Relaxed crystal structures

CdIn2S4 (Fd-3m), relaxed in HSE06:
{"group": "Fd-3m", "origin": 2, "cell": {"a": 10.908}, "sites": [["Cd", "8a", 0.125, 0.125, 0.125], ["In", "16d", 0.5, 0.5, 0.5], ["S", "32e", 0.2599, 0.2599, 0.2599]]}

ZnIn2S4 (Fd-3m), relaxed in HSE06:
{"group": "Fd-3m", "origin": 2, "cell": {"a": 10.644}, "sites": [["Zn", "8a", 0.125, 0.125, 0.125], ["In", "16d", 0.5, 0.5, 0.5], ["S", "32e", 0.2548, 0.2548, 0.2548]]}

In3PS3 (C2221), relaxed in HSE06:
{"group": "C222_1", "cell": {"a": 11.297, "b": 11.707, "c": 5.728}, "sites": [["In", "4a", 0.3688, 0, 0], ["In", "8c", 0.1187, 0.2457, 0.0231], ["P", "4b", 0, 0.625, 0.25], ["S", "4b", 0, 0.1172, 0.25], ["S", "8c", 0.2423, 0.1253, 0.7513]]}

BeIn2S4 (Fd-3m), relaxed in HSE06:
{"group": "Fd-3m", "origin": 2, "cell": {"a": 10.334}, "sites": [["Be", "8a", 0.125, 0.125, 0.125], ["In", "16d", 0.5, 0.5, 0.5], ["S", "32e", 0.2481, 0.2481, 0.2481]]}

MgIn2S4 (Fd-3m), relaxed in HSE06:
{"group": "Fd-3m", "origin": 2, "cell": {"a": 10.789}, "sites": [["Mg", "8a", 0.125, 0.125, 0.125], ["In", "16d", 0.5, 0.5, 0.5], ["S", "32e", 0.2574, 0.2574, 0.2574]]}

ZnIn2S4 (P2/m), relaxed in HSE06:
{"group": "P2/m", "cell": {"a": 6.719, "b": 3.888, "c": 13.162, "beta": 99.46}, "sites": [["Zn", "2m", 0.2433, 0, 0.71], ["In", "1a", 0, 0, 0], ["In", "1e", 0.5, 0.5, 0], ["In", "2n", 0.2709, 0.5, 0.3023], ["S", "2m", 0.1028, 0, 0.3634], ["S", "2m", 0.2979, 0, 0.8952], ["S", "2n", 0.1996, 0.5, 0.1064], ["S", "2n", 0.3668, 0.5, 0.6445]]}

ZnIn2S4 (I-4), relaxed in HSE06:
{"group": "I-4", "cell": {"a": 5.531, "c": 11.227}, "sites": [["Zn", "2a", 0, 0, 0], ["In", "2b", 0, 0, 0.5], ["In", "2c", 0, 0.5, 0.25], ["S", "8g", 0.2526, 0.2298, 0.1266]]}
